Relaxed crystal structures

ZnSnSbP (Cc), relaxed in HSE06:
{"group": "Cc", "cell": {"a": 8.494, "b": 8.487, "c": 7.299, "beta": 125.31}, "sites": [["Zn", "4a", 0, 0.1489, 0], ["Sn", "4a", 0.0367, 0.3884, 0.5008], ["Sb", "4a", 0.1338, 0.1117, 0.7514], ["P", "4a", 0.1541, 0.3677, 0.2505]]}

ZnCN2 (I-42d), relaxed in HSE06:
{"group": "I-42d", "cell": {"a": 8.951, "c": 5.366}, "sites": [["Zn", "8d", 0.0457, 0.25, 0.125], ["C", "8d", 0.5724, 0.25, 0.125], ["N", "16e", 0.0755, 0.6904, 0.4207]]}

ZnBeSe2 (I-42d), relaxed in HSE06:
{"group": "I-42d", "cell": {"a": 5.447, "c": 10.71}, "sites": [["Zn", "4a", 0, 0, 0], ["Be", "4b", 0, 0, 0.5], ["Se", "8d", 0.2839, 0.25, 0.125]]}

ZnSe (F-43m), relaxed in HSE06:
{"group": "F-43m", "cell": {"a": 5.702}, "sites": [["Zn", "4a", 0, 0, 0], ["Se", "4c", 0.25, 0.25, 0.25]]}

Zn2Si2As3P (C2), relaxed in HSE06:
{"group": "C2", "cell": {"a": 12.12, "b": 5.584, "c": 5.563, "beta": 116.95}, "sites": [["Zn", "4c", 0.1214, 0, 0.8625], ["Si", "4c", 0.1231, 0.5138, 0.3786], ["As", "2a", 0, 0.2753, 0], ["As", "4c", 0.2499, 0.7599, 0.2639], ["P", "2b", 0, 0.737, 0.5]]}

Zn5SeS4 (I-4m2), relaxed in HSE06:
{"group": "I-4m2", "cell": {"a": 3.877, "c": 27.395}, "sites": [["Zn", "2a", 0, 0, 0], ["Zn", "4e", 0, 0, 0.1958], ["Zn", "4e", 0, 0, 0.4022], ["Se", "2c", 0, 0.5, 0.25], ["S", "4f", 0, 0.5, 0.0489], ["S", "4f", 0, 0.5, 0.6468]]}

Zn5SeS4 (I-4), relaxed in HSE06:
{"group": "I-4", "cell": {"a": 8.663, "c": 5.48}, "sites": [["Se", "2a", 0, 0, 0], ["S", "8g", 0.1978, 0.4005, -0.0002], ["Zn", "2c", 0, 0.5, 0.25], ["Zn", "8g", 0.2057, 0.8965, 0.26]]}
